Relaxed structures: P-3m1 Sb2Te(0001) on Cm AlGa3N4(010) [wurtzite (11-20)]

7 cells of Sb2Te(0001) on 2 of AlGa3N4(010), with [1-540] along [001]; the film is strained by +3.9% and −4.1% in the plane and +0.7% along its normal. The learned potential PET-MAD placed the film on the substrate, for up to three pairs of terminations. DFT then relaxed up to 6 Å on each side of the interface, with the rest of the substrate held and the rest of the film rigid, and the same atoms of each slab alone.

The interface (24 Al, 72 Ga, 96 N, 42 Sb and 21 Te atoms), relaxed in r2SCAN+rVV10:
255
Lattice="-10.9508 0 0 -5.4764 -10.2742 0 0 0 48" pbc="T T F"
N -15.55 -9.629 6.545
N -10.075 -9.629 6.545
N -10.048 -4.421 6.587
N -4.573 -4.421 6.587
N -8.239 -1.91 6.601
N -2.764 -1.91 6.601
N -13.671 -7.058 6.653
N -8.196 -7.058 6.653
Ga -9.869 -7.825 6.81
Ga -4.394 -7.825 6.81
Ga -8.414 -5.245 6.794
Ga -2.938 -5.245 6.794
Al -9.859 -2.663 6.828
Al -4.383 -2.663 6.828
Ga -8.394 -0.103 6.797
Ga -2.919 -0.103 6.797
Ga -10.977 -10.272 8.114
Ga -5.502 -10.272 8.114
Al -12.762 -7.685 8.146
Al -7.287 -7.685 8.146
Ga -10.965 -5.12 8.114
Ga -5.49 -5.12 8.114
Ga -7.282 -2.554 8.125
Ga -1.807 -2.554 8.125
N -12.781 -9.584 8.154
N -7.306 -9.584 8.154
N -10.992 -7.071 8.164
N -5.516 -7.071 8.164
N -12.778 -4.493 8.155
N -7.302 -4.493 8.155
N -10.915 -1.951 8.178
N -5.44 -1.951 8.178
N -15.528 -9.641 9.734
N -10.052 -9.641 9.734
N -10.043 -4.46 9.739
N -4.568 -4.46 9.739
N -8.238 -1.939 9.747
N -2.763 -1.939 9.747
Ga -13.69 -10.26 9.771
Ga -8.214 -10.26 9.771
Ga -10.033 -7.693 9.771
Ga -4.557 -7.693 9.771
N -13.644 -7.101 9.752
N -8.168 -7.101 9.752
Ga -8.221 -5.138 9.765
Ga -2.745 -5.138 9.765
Al -10.03 -2.558 9.771
Al -4.554 -2.558 9.771
N -12.769 -9.585 11.328
N -7.293 -9.585 11.328
Al -12.774 -7.687 11.328
Al -7.298 -7.687 11.328
N -10.986 -7.069 11.328
N -5.511 -7.069 11.328
Ga -10.942 -5.117 11.328
Ga -5.466 -5.117 11.328
N -12.775 -4.5 11.328
N -7.3 -4.5 11.328
Ga -7.299 -2.556 11.328
Ga -1.824 -2.556 11.328
N -10.91 -1.962 11.328
N -5.435 -1.962 11.328
Ga -5.476 -0.001 11.328
Ga 0 -0.001 11.328
Ga -13.68 -10.254 12.908
Ga -8.204 -10.254 12.908
N -15.513 -9.637 12.908
N -10.038 -9.637 12.908
Ga -10.037 -7.693 12.908
Ga -4.562 -7.693 12.908
N -13.648 -7.099 12.908
N -8.173 -7.099 12.908
Ga -8.214 -5.138 12.908
Ga -2.738 -5.138 12.908
N -10.03 -4.448 12.908
N -4.555 -4.448 12.908
Al -10.036 -2.55 12.908
Al -4.56 -2.55 12.908
N -8.248 -1.932 12.908
N -2.773 -1.932 12.908
N -12.769 -9.585 14.489
N -7.293 -9.585 14.489
Al -12.774 -7.687 14.489
Al -7.298 -7.687 14.489
N -10.986 -7.069 14.489
N -5.511 -7.069 14.489
Ga -10.942 -5.117 14.489
Ga -5.466 -5.117 14.489
N -12.775 -4.5 14.489
N -7.3 -4.5 14.489
Ga -7.299 -2.556 14.489
Ga -1.824 -2.556 14.489
N -10.91 -1.962 14.489
N -5.435 -1.962 14.489
Ga -5.476 -0.001 14.489
Ga 0 -0.001 14.489
Ga -13.68 -10.254 16.07
Ga -8.204 -10.254 16.07
N -15.513 -9.637 16.07
N -10.038 -9.637 16.07
Ga -10.037 -7.693 16.07
Ga -4.562 -7.693 16.07
N -13.648 -7.099 16.07
N -8.173 -7.099 16.07
Ga -8.214 -5.138 16.07
Ga -2.738 -5.138 16.07
N -10.03 -4.448 16.07
N -4.555 -4.448 16.07
Al -10.036 -2.55 16.07
Al -4.56 -2.55 16.07
N -8.248 -1.932 16.07
N -2.773 -1.932 16.07
N -12.769 -9.585 17.651
N -7.293 -9.585 17.651
Al -12.774 -7.687 17.651
Al -7.298 -7.687 17.651
N -10.986 -7.069 17.651
N -5.511 -7.069 17.651
Ga -10.942 -5.117 17.651
Ga -5.466 -5.117 17.651
N -12.775 -4.5 17.651
N -7.3 -4.5 17.651
Ga -7.299 -2.556 17.651
Ga -1.824 -2.556 17.651
N -10.91 -1.962 17.651
N -5.435 -1.962 17.651
Ga -5.476 -0.001 17.651
Ga 0 -0.001 17.651
Ga -8.205 -10.258 19.229
Ga -13.679 -10.249 19.233
N -15.511 -9.629 19.227
N -10.034 -9.638 19.223
Ga -10.04 -7.697 19.223
Ga -4.559 -7.687 19.235
N -13.655 -7.094 19.229
N -8.178 -7.09 19.217
Ga -8.211 -5.131 19.233
Ga -2.738 -5.136 19.238
N -4.556 -4.455 19.237
N -10.028 -4.449 19.225
Al -4.554 -2.554 19.23
Al -10.031 -2.548 19.221
N -8.242 -1.927 19.224
N -2.767 -1.934 19.233
Ga -5.474 -10.266 20.803
N -12.772 -9.586 20.804
N -7.295 -9.59 20.8
Al -12.775 -7.687 20.806
Al -7.291 -7.691 20.77
N -10.986 -7.068 20.785
N -5.504 -7.062 20.826
Ga -10.959 -5.119 20.792
Ga -5.46 -5.112 20.826
N -12.794 -4.502 20.824
N -7.288 -4.482 20.81
Ga -1.82 -2.559 20.813
Ga -7.276 -2.537 20.797
N -5.416 -1.966 20.801
N -10.913 -1.949 20.774
Ga -5.479 -0.006 20.801
N -8.19 -7.05 22.328
Ga -13.671 -10.228 22.435
N -15.499 -9.589 22.397
N -10.021 -9.639 22.367
Ga -10.032 -7.707 22.379
Ga -4.546 -7.662 22.429
N -13.658 -7.083 22.408
Ga -8.229 -5.1 22.375
N -4.569 -4.459 22.444
N -10.024 -4.427 22.357
Al -4.563 -2.55 22.43
Al -10.017 -2.528 22.359
N -8.249 -1.907 22.362
N -2.772 -1.948 22.427
Ga -2.742 -0.006 22.406
Ga -13.682 -5.128 22.467
Al -7.244 -7.757 23.723
Al -12.619 -7.75 23.845
Ga -11.001 -5.217 23.834
N -10.897 -1.88 23.83
Ga -0.136 -0.057 23.813
N -12.735 -9.554 23.941
N -7.309 -9.542 23.912
N -10.931 -7.071 23.903
Ga -1.654 -2.658 23.853
Ga -7.26 -2.519 23.894
N -5.489 -1.931 23.902
Ga -5.543 -0.053 23.88
N -5.579 -6.997 23.994
Ga -5.55 -5.076 23.991
N -12.73 -4.508 23.994
N -7.385 -4.454 24.016
Sb -8.782 -5.063 25.727
Sb -5.293 -8.235 25.953
Sb -9.623 -9.767 26.207
Sb -8.116 -1.068 26.25
Sb -4.869 -3.968 26.395
Sb -12.821 -6.866 26.505
Sb -12.067 -2.551 26.635
Sb -7.93 -7.604 27.105
Sb -7.378 -3.489 27.721
Sb -12.012 -9.356 27.806
Sb -10.508 -0.534 27.85
Sb -4.263 -6.348 27.936
Sb -11.109 -5.025 27.919
Sb -3.501 -1.809 27.928
Sb -14.553 -8.829 30.222
Sb -10.647 -7.321 30.186
Sb -6.753 -5.873 30.204
Sb -2.807 -4.425 30.178
Sb -9.871 -2.909 30.168
Sb -5.961 -1.47 30.22
Sb -2.034 -0.035 30.198
Sb -9.919 -9.77 31.719
Sb -6.008 -8.302 31.719
Sb -13.048 -6.834 31.719
Sb -9.137 -5.366 31.719
Sb -5.226 -3.899 31.719
Sb -1.314 -2.431 31.719
Sb -8.354 -0.963 31.719
Te -12.184 -9.334 34.304
Te -8.273 -7.866 34.304
Te -4.362 -6.398 34.304
Te -11.402 -4.93 34.304
Te -7.491 -3.462 34.304
Te -3.579 -1.995 34.304
Te -10.619 -0.527 34.304
Sb -14.565 -8.832 35.997
Sb -10.654 -7.365 35.997
Sb -6.743 -5.897 35.997
Sb -2.832 -4.429 35.997
Sb -9.871 -2.962 35.997
Sb -5.96 -1.494 35.997
Sb -2.049 -0.026 35.997
Te -9.982 -9.741 37.923
Te -6.071 -8.273 37.923
Te -13.111 -6.805 37.923
Te -9.2 -5.338 37.923
Te -5.288 -3.87 37.923
Te -1.377 -2.402 37.923
Te -8.417 -0.934 37.923
Sb -12.407 -9.191 39.902
Sb -8.496 -7.724 39.902
Sb -4.585 -6.256 39.902
Sb -11.625 -4.788 39.902
Sb -7.713 -3.321 39.902
Sb -3.802 -1.853 39.902
Sb -10.842 -0.385 39.902
Te -7.773 -10.144 41.573
Te -14.813 -8.677 41.573
Te -10.902 -7.209 41.573
Te -6.991 -5.741 41.573
Te -3.08 -4.274 41.573
Te -10.119 -2.806 41.573
Te -6.208 -1.338 41.573

The strained slab of P-3m1 Sb2Te(0001) alone (42 Sb and 21 Te atoms), relaxed in r2SCAN+rVV10:
63
Lattice="-10.9508 0 0 -5.4764 -10.2742 0 0 0 28.8" pbc="T T F"
Sb -9.673 -9.847 6.745
Sb -5.763 -8.378 6.742
Sb -12.803 -6.911 6.744
Sb -8.888 -5.442 6.744
Sb -4.979 -3.976 6.741
Sb -12.018 -2.508 6.746
Sb -8.107 -1.039 6.743
Sb -12.064 -9.339 8.268
Sb -8.154 -7.871 8.267
Sb -4.243 -6.403 8.267
Sb -11.281 -4.937 8.268
Sb -7.369 -3.467 8.268
Sb -3.46 -2.002 8.268
Sb -10.498 -0.532 8.267
Sb -7.451 -10.233 10.637
Sb -14.49 -8.765 10.638
Sb -10.579 -7.297 10.638
Sb -6.668 -5.829 10.637
Sb -2.757 -4.362 10.637
Sb -9.796 -2.894 10.637
Sb -5.885 -1.426 10.638
Sb -9.85 -9.724 12.151
Sb -5.939 -8.256 12.151
Sb -12.979 -6.788 12.151
Sb -9.068 -5.32 12.151
Sb -5.157 -3.853 12.151
Sb -12.196 -2.385 12.151
Sb -8.285 -0.917 12.151
Te -12.115 -9.287 14.736
Te -8.204 -7.82 14.736
Te -4.293 -6.352 14.736
Te -11.333 -4.884 14.736
Te -7.422 -3.417 14.736
Te -3.51 -1.949 14.736
Te -10.55 -0.481 14.736
Sb -7.456 -10.254 16.429
Sb -14.496 -8.787 16.429
Sb -10.585 -7.319 16.429
Sb -6.674 -5.851 16.429
Sb -2.763 -4.383 16.429
Sb -9.802 -2.916 16.429
Sb -5.891 -1.448 16.429
Te -9.913 -9.695 18.355
Te -6.002 -8.227 18.355
Te -13.042 -6.759 18.355
Te -9.131 -5.292 18.355
Te -5.22 -3.824 18.355
Te -1.308 -2.356 18.355
Te -8.348 -0.888 18.355
Sb -12.338 -9.146 20.334
Sb -8.427 -7.678 20.334
Sb -4.516 -6.21 20.334
Sb -11.556 -4.742 20.334
Sb -7.644 -3.275 20.334
Sb -3.733 -1.807 20.334
Sb -10.773 -0.339 20.334
Te -7.704 -10.098 22.005
Te -14.744 -8.631 22.005
Te -10.833 -7.163 22.005
Te -6.922 -5.695 22.005
Te -3.011 -4.228 22.005
Te -10.05 -2.76 22.005
Te -6.139 -1.292 22.005

The interface (24 Al, 72 Ga, 96 N, 42 Sb and 21 Te atoms), relaxed in r2SCAN+rVV10:
255
Lattice="-10.9508 0 0 -5.4764 -10.2742 0 0 0 50.4" pbc="T T F"
N -15.55 -9.629 7.636
N -10.075 -9.629 7.636
N -13.671 -7.058 7.745
N -8.196 -7.058 7.745
N -10.048 -4.421 7.679
N -4.573 -4.421 7.679
N -8.239 -1.91 7.692
N -2.764 -1.91 7.692
Ga -9.869 -7.825 7.901
Ga -4.394 -7.825 7.901
Ga -8.414 -5.245 7.886
Ga -2.938 -5.245 7.886
Al -9.859 -2.663 7.92
Al -4.383 -2.663 7.92
Ga -8.394 -0.103 7.889
Ga -2.919 -0.103 7.889
Ga -10.977 -10.272 9.205
Ga -5.502 -10.272 9.205
N -12.781 -9.584 9.245
N -7.306 -9.584 9.245
Al -12.762 -7.685 9.237
Al -7.287 -7.685 9.237
Ga -10.965 -5.12 9.205
Ga -5.49 -5.12 9.205
N -12.778 -4.493 9.247
N -7.302 -4.493 9.247
Ga -7.282 -2.554 9.216
Ga -1.807 -2.554 9.216
N -10.992 -7.071 9.255
N -5.516 -7.071 9.255
N -10.915 -1.951 9.27
N -5.44 -1.951 9.27
N -15.528 -9.641 10.825
N -10.052 -9.641 10.825
N -13.644 -7.101 10.844
N -8.168 -7.101 10.844
N -10.043 -4.46 10.831
N -4.568 -4.46 10.831
N -8.238 -1.939 10.838
N -2.763 -1.939 10.838
Ga -13.69 -10.26 10.862
Ga -8.214 -10.26 10.862
Ga -10.033 -7.693 10.863
Ga -4.557 -7.693 10.863
Ga -8.221 -5.138 10.856
Ga -2.745 -5.138 10.856
Al -10.03 -2.558 10.862
Al -4.554 -2.558 10.862
N -12.769 -9.585 12.419
N -7.293 -9.585 12.419
Al -12.774 -7.687 12.419
Al -7.298 -7.687 12.419
N -10.986 -7.069 12.419
N -5.511 -7.069 12.419
Ga -10.942 -5.117 12.419
Ga -5.466 -5.117 12.419
N -12.775 -4.5 12.419
N -7.3 -4.5 12.419
Ga -7.299 -2.556 12.419
Ga -1.824 -2.556 12.419
N -10.91 -1.962 12.419
N -5.435 -1.962 12.419
Ga -5.476 -0.001 12.419
Ga 0 -0.001 12.419
Ga -13.68 -10.254 14
Ga -8.204 -10.254 14
N -15.513 -9.637 14
N -10.038 -9.637 14
Ga -10.037 -7.693 14
Ga -4.562 -7.693 14
N -13.648 -7.099 14
N -8.173 -7.099 14
Ga -8.214 -5.138 14
Ga -2.738 -5.138 14
N -10.03 -4.448 14
N -4.555 -4.448 14
Al -10.036 -2.55 14
Al -4.56 -2.55 14
N -8.248 -1.932 14
N -2.773 -1.932 14
N -12.769 -9.585 15.581
N -7.293 -9.585 15.581
Al -12.774 -7.687 15.581
Al -7.298 -7.687 15.581
N -10.986 -7.069 15.581
N -5.511 -7.069 15.581
Ga -10.942 -5.117 15.581
Ga -5.466 -5.117 15.581
N -12.775 -4.5 15.581
N -7.3 -4.5 15.581
Ga -7.299 -2.556 15.581
Ga -1.824 -2.556 15.581
N -10.91 -1.962 15.581
N -5.435 -1.962 15.581
Ga -5.476 -0.001 15.581
Ga 0 -0.001 15.581
Ga -13.68 -10.254 17.161
Ga -8.204 -10.254 17.161
N -15.513 -9.637 17.161
N -10.038 -9.637 17.161
Ga -10.037 -7.693 17.161
Ga -4.562 -7.693 17.161
N -13.648 -7.099 17.161
N -8.173 -7.099 17.161
Ga -8.214 -5.138 17.161
Ga -2.738 -5.138 17.161
N -10.03 -4.448 17.161
N -4.555 -4.448 17.161
Al -10.036 -2.55 17.161
Al -4.56 -2.55 17.161
N -8.248 -1.932 17.161
N -2.773 -1.932 17.161
N -12.769 -9.585 18.742
N -7.293 -9.585 18.742
Al -12.774 -7.687 18.742
Al -7.298 -7.687 18.742
N -10.986 -7.069 18.742
N -5.511 -7.069 18.742
Ga -10.942 -5.117 18.742
Ga -5.466 -5.117 18.742
N -12.775 -4.5 18.742
N -7.3 -4.5 18.742
Ga -7.299 -2.556 18.742
Ga -1.824 -2.556 18.742
N -10.91 -1.962 18.742
N -5.435 -1.962 18.742
Ga -5.476 -0.001 18.742
Ga 0 -0.001 18.742
Ga -8.205 -10.252 20.327
Ga -13.681 -10.249 20.323
N -15.513 -9.635 20.321
N -10.037 -9.636 20.323
Ga -10.038 -7.693 20.323
Ga -4.562 -7.693 20.317
N -13.652 -7.094 20.314
N -8.178 -7.097 20.319
Ga -13.687 -5.136 20.326
Ga -8.217 -5.14 20.322
N -10.032 -4.453 20.324
N -4.553 -4.447 20.319
Al -10.037 -2.553 20.316
Al -4.555 -2.546 20.317
N -8.25 -1.927 20.312
N -2.768 -1.929 20.322
Ga -10.952 -10.268 21.901
N -12.772 -9.587 21.9
N -7.306 -9.595 21.91
Al -12.764 -7.685 21.881
Al -7.3 -7.694 21.889
N -10.974 -7.073 21.899
N -5.51 -7.066 21.885
Ga -10.953 -5.125 21.896
Ga -5.477 -5.116 21.876
N -12.783 -4.495 21.909
N -7.314 -4.5 21.906
Ga -7.295 -2.553 21.868
Ga -1.819 -2.551 21.898
N -10.911 -1.962 21.879
N -5.434 -1.955 21.885
Ga -0.01 -0.004 21.892
N -13.661 -7.07 23.448
Ga -8.21 -10.254 23.544
Ga -13.702 -10.234 23.51
N -15.516 -9.623 23.48
N -10.033 -9.621 23.509
Ga -10.038 -7.685 23.532
Ga -4.542 -7.69 23.483
N -8.18 -7.098 23.489
Ga -8.246 -5.148 23.515
Ga -2.75 -5.12 23.518
N -10.042 -4.454 23.495
N -4.556 -4.422 23.481
Al -10.043 -2.556 23.483
Al -4.548 -2.522 23.492
N -8.271 -1.912 23.459
N -2.774 -1.927 23.498
Ga -5.641 -5.217 24.829
Ga -7.16 -2.659 24.801
Al -7.141 -7.787 24.893
Al -12.688 -7.719 24.904
Ga -0.12 -0.099 24.922
Ga -5.651 -0.036 24.927
N -12.817 -9.521 25.043
N -11.008 -7.042 25.039
N -5.486 -7.033 24.997
Ga -11.063 -5.192 24.96
Ga -1.719 -2.647 24.955
N -10.945 -1.945 24.962
N -5.485 -1.878 24.965
N -7.271 -9.574 25.062
N -12.813 -4.499 25.1
N -7.332 -4.478 25.063
Te -14 -6.19 27.21
Te -9.388 -0.099 27.386
Te -10.116 -4.425 27.54
Te -2.474 -1.533 27.528
Te -10.843 -9.008 27.605
Te -7.138 -7.334 27.717
Te -6.255 -3.106 27.747
Sb -4.502 -7.986 29.031
Sb -11.724 -6.342 29.076
Sb -10.963 -1.938 29.071
Sb -3.816 -3.443 29.28
Sb -6.895 -0.581 29.316
Sb -8.555 -9.261 29.358
Sb -7.728 -4.936 29.442
Te -13.182 -8.51 31.192
Te -5.352 -5.608 31.204
Te -12.379 -4.161 31.181
Te -4.593 -1.223 31.156
Te -6.13 -10.027 31.264
Te -9.34 -7.087 31.271
Te -8.55 -2.619 31.279
Sb -10.75 -9.074 33.163
Sb -6.838 -7.606 33.163
Sb -13.878 -6.138 33.163
Sb -9.967 -4.671 33.163
Sb -6.056 -3.203 33.163
Sb -2.145 -1.735 33.163
Sb -9.184 -0.267 33.163
Te -8.372 -9.57 34.856
Te -4.46 -8.102 34.856
Te -11.5 -6.635 34.856
Te -7.589 -5.167 34.856
Te -3.678 -3.699 34.856
Te -10.717 -2.231 34.856
Te -6.806 -0.764 34.856
Sb -6.106 -10.011 37.444
Sb -13.146 -8.543 37.444
Sb -9.235 -7.075 37.444
Sb -5.324 -5.607 37.444
Sb -12.363 -4.14 37.444
Sb -8.452 -2.672 37.444
Sb -4.541 -1.204 37.444
Sb -10.741 -9.059 38.954
Sb -6.83 -7.592 38.954
Sb -13.869 -6.124 38.954
Sb -9.958 -4.656 38.954
Sb -6.047 -3.188 38.954
Sb -2.136 -1.721 38.954
Sb -9.175 -0.253 38.954
Sb -8.325 -9.605 41.279
Sb -4.413 -8.138 41.279
Sb -11.453 -6.67 41.279
Sb -7.542 -5.202 41.279
Sb -3.631 -3.734 41.279
Sb -10.671 -2.267 41.279
Sb -6.759 -0.799 41.279
Sb -5.928 -10.123 42.795
Sb -12.968 -8.656 42.795
Sb -9.057 -7.188 42.795
Sb -5.146 -5.72 42.795
Sb -12.186 -4.252 42.795
Sb -8.274 -2.785 42.795
Sb -4.363 -1.317 42.795

The strained slab of P-3m1 Sb2Te(0001) alone (42 Sb and 21 Te atoms), relaxed in r2SCAN+rVV10:
63
Lattice="-10.9508 0 0 -5.4764 -10.2742 0 0 0 28.8" pbc="T T F"
Te -10.966 -8.947 6.789
Te -7.055 -7.479 6.79
Te -14.094 -6.012 6.789
Te -10.183 -4.544 6.789
Te -6.272 -3.076 6.789
Te -2.36 -1.608 6.79
Te -9.4 -0.141 6.789
Sb -8.582 -9.411 8.457
Sb -4.671 -7.944 8.457
Sb -11.711 -6.476 8.458
Sb -7.8 -5.008 8.458
Sb -3.889 -3.54 8.457
Sb -10.928 -2.072 8.458
Sb -7.017 -0.605 8.458
Te -6.148 -9.991 10.427
Te -13.187 -8.524 10.427
Te -9.276 -7.056 10.427
Te -5.365 -5.588 10.427
Te -12.405 -4.12 10.427
Te -8.493 -2.652 10.427
Te -4.582 -1.185 10.427
Sb -10.746 -9.07 12.368
Sb -6.835 -7.602 12.368
Sb -13.875 -6.134 12.368
Sb -9.963 -4.666 12.368
Sb -6.052 -3.199 12.368
Sb -2.141 -1.731 12.368
Sb -9.181 -0.263 12.368
Te -8.368 -9.566 14.062
Te -4.457 -8.098 14.062
Te -11.496 -6.63 14.062
Te -7.585 -5.163 14.062
Te -3.674 -3.695 14.062
Te -10.714 -2.227 14.062
Te -6.803 -0.759 14.062
Sb -6.103 -10.006 16.649
Sb -13.142 -8.539 16.649
Sb -9.231 -7.071 16.649
Sb -5.32 -5.603 16.649
Sb -12.36 -4.135 16.649
Sb -8.449 -2.668 16.649
Sb -4.537 -1.2 16.649
Sb -10.737 -9.055 18.159
Sb -6.826 -7.587 18.159
Sb -13.866 -6.12 18.159
Sb -9.955 -4.652 18.159
Sb -6.044 -3.184 18.159
Sb -2.132 -1.716 18.159
Sb -9.172 -0.248 18.159
Sb -8.321 -9.601 20.485
Sb -4.41 -8.133 20.485
Sb -11.45 -6.665 20.485
Sb -7.538 -5.198 20.485
Sb -3.627 -3.73 20.485
Sb -10.667 -2.262 20.485
Sb -6.756 -0.795 20.485
Sb -5.925 -10.119 22
Sb -12.965 -8.651 22
Sb -9.054 -7.184 22
Sb -5.142 -5.716 22
Sb -12.182 -4.248 22
Sb -8.271 -2.78 22
Sb -4.36 -1.313 22
